Relaxed surfaces of UMgBa2O6 (Fm-3m)

Miller indices refer to the conventional cell with roughly a = 8.4 Å. A slab's termination, or an adsorbate's site, needn't be the most stable one. Unless it was free, the lattice is the bulk crystal's, which may come from another functional.

A (110) slab with H added as an adsorbate (6 Ba, 1 H, 3 Mg, 18 O and 3 U atoms, net moment 1 μB), relaxed in r2SCAN with the first 8 atoms held:
31
Lattice="5.9332 0 0 0 8.3908 0 0 0 24.6783" pbc="T T F"
O 4.436 8.374 6.788
O 1.559 0.006 6.863
U 5.921 0.001 8.021
Ba 2.978 1.908 8.067
Ba 2.969 6.484 8.079
O 5.861 2.245 8.175
O 5.882 6.149 8.183
Mg 0.123 4.195 8.585
O 1.982 4.197 9.199
O 1.425 0.003 9.614
O 4.433 8.36 9.562
O 4.818 4.243 10.114
Ba 5.927 1.948 10.984
Mg 2.969 0.021 11.071
O 3.046 2.072 11.105
U 2.974 4.188 11.132
Ba 0.022 6.458 11.056
O 2.936 6.34 11.267
O 1.17 4.028 12.27
O 1.467 0.144 12.715
O 4.54 0.106 12.679
O 3.975 4.159 13.123
Mg 5.815 4.315 13.672
Ba 2.947 1.967 14.039
O 0.077 6.219 14.01
Ba 2.963 6.473 14.025
U 0.012 8.384 14.212
O 0.14 2.563 14.644
O 4.415 0.02 15.39
O 1.469 8.383 15.453
H 0.075 2.476 15.602

A (110) slab with H added as an adsorbate (6 Ba, 1 H, 3 Mg, 18 O and 3 U atoms), relaxed in r2SCAN with the first 8 atoms held:
31
Lattice="5.9332 0 0 0 8.3908 0 0 0 24.6783" pbc="T T F"
O 4.436 8.374 6.788
O 1.559 0.006 6.863
U 5.921 0.001 8.021
Ba 2.978 1.908 8.067
Ba 2.969 6.484 8.079
O 5.861 2.245 8.175
O 5.882 6.149 8.183
Mg 0.123 4.195 8.585
O 1.999 4.187 9.176
O 1.423 0.009 9.604
O 4.427 0.001 9.572
O 4.803 4.197 10.109
Mg 2.938 0.001 11.07
Ba 5.928 1.911 11.08
O 2.989 2.097 11.13
U 2.974 4.195 11.087
O 2.976 6.293 11.116
Ba 0 6.481 11.076
O 1.185 4.194 12.188
O 1.505 8.389 12.637
O 4.495 8.385 12.692
O 3.943 4.201 13.033
Mg 5.789 4.197 13.626
Ba 2.884 1.948 13.97
Ba 2.879 6.441 13.976
O 0.021 2.2 14.059
O 0.032 6.191 14.06
U 5.915 0.001 14.204
O 1.41 0.012 15.468
O 4.123 8.383 15.548
H 3.549 0 16.318

A (110) slab (6 Ba, 3 Mg, 18 O and 3 U atoms), relaxed in r2SCAN with the first 8 atoms held:
30
Lattice="5.9332 0 0 0 8.3908 0 0 0 24.6783" pbc="T T F"
O 4.436 8.374 6.788
O 1.559 0.006 6.863
U 5.921 0.001 8.021
Ba 2.978 1.908 8.067
Ba 2.969 6.484 8.079
O 5.861 2.245 8.175
O 5.882 6.149 8.183
Mg 0.123 4.195 8.585
O 2.001 4.187 9.186
O 1.427 0.009 9.606
O 4.415 0.001 9.551
O 4.764 4.196 10.098
Mg 2.961 0 11.089
Ba 5.926 1.898 11.09
O 2.969 2.132 11.099
U 2.962 4.196 11.09
O 2.955 6.259 11.081
Ba 5.931 6.495 11.087
O 1.16 4.196 12.084
O 1.51 8.389 12.628
O 4.499 8.384 12.571
O 3.922 4.202 12.994
Mg 5.8 4.196 13.595
O 0.044 2.243 13.996
O 0.052 6.147 14.002
Ba 2.957 1.907 14.1
Ba 2.952 6.484 14.109
U 0.003 0 14.156
O 4.364 8.388 15.315
O 1.488 0.011 15.389
